Relaxed crystal structures

Sr5Fe5O14 (Pmmm), relaxed in r2SCAN:
{"group": "Pmmm", "cell": {"a": 3.805, "b": 7.747, "c": 19.311}, "sites": [["Sr", "2m", 0, 0.2361, 0], ["Sr", "4u", 0, 0.2459, 0.2005], ["Sr", "4u", 0, 0.2569, 0.3977], ["Fe", "1d", 0.5, 0, 0.5], ["Fe", "1h", 0.5, 0.5, 0.5], ["Fe", "2s", 0.5, 0, 0.0996], ["Fe", "2s", 0.5, 0, 0.3016], ["Fe", "2t", 0.5, 0.5, 0.1037], ["Fe", "2t", 0.5, 0.5, 0.2994], ["O", "1b", 0.5, 0, 0], ["O", "1g", 0, 0.5, 0.5], ["O", "2p", 0.5, 0.2344, 0.5], ["O", "2q", 0, 0, 0.1], ["O", "2q", 0, 0, 0.3006], ["O", "2r", 0, 0.5, 0.0855], ["O", "2r", 0, 0.5, 0.3005], ["O", "2s", 0.5, 0, 0.1961], ["O", "2s", 0.5, 0, 0.4052], ["O", "2t", 0.5, 0.5, 0.2002], ["O", "2t", 0.5, 0.5, 0.402], ["O", "4v", 0.5, 0.2477, 0.2995], ["O", "4v", 0.5, 0.2622, 0.0932]]}

Sr5Fe5O14 (C2/m), relaxed in r2SCAN:
{"group": "C2/m", "cell": {"a": 16.283, "b": 5.466, "c": 6.689, "beta": 105.48}, "sites": [["Sr", "4i", 0.1024, 0, 0.4152], ["Sr", "4i", 0.3001, 0, 0.2005], ["Sr", "2b", 0, 0.5, 0], ["Fe", "4i", 0.105, 0, 0.9005], ["Fe", "4i", 0.301, 0, 0.6934], ["Fe", "2d", 0, 0.5, 0.5], ["O", "4i", 0.2094, 0, 0.8187], ["O", "4i", 0.402, 0, 0.58], ["O", "8j", 0.1361, 0.237, 0.101], ["O", "8j", 0.9529, 0.2385, 0.2862], ["O", "4f", 0.25, 0.25, 0.5]]}
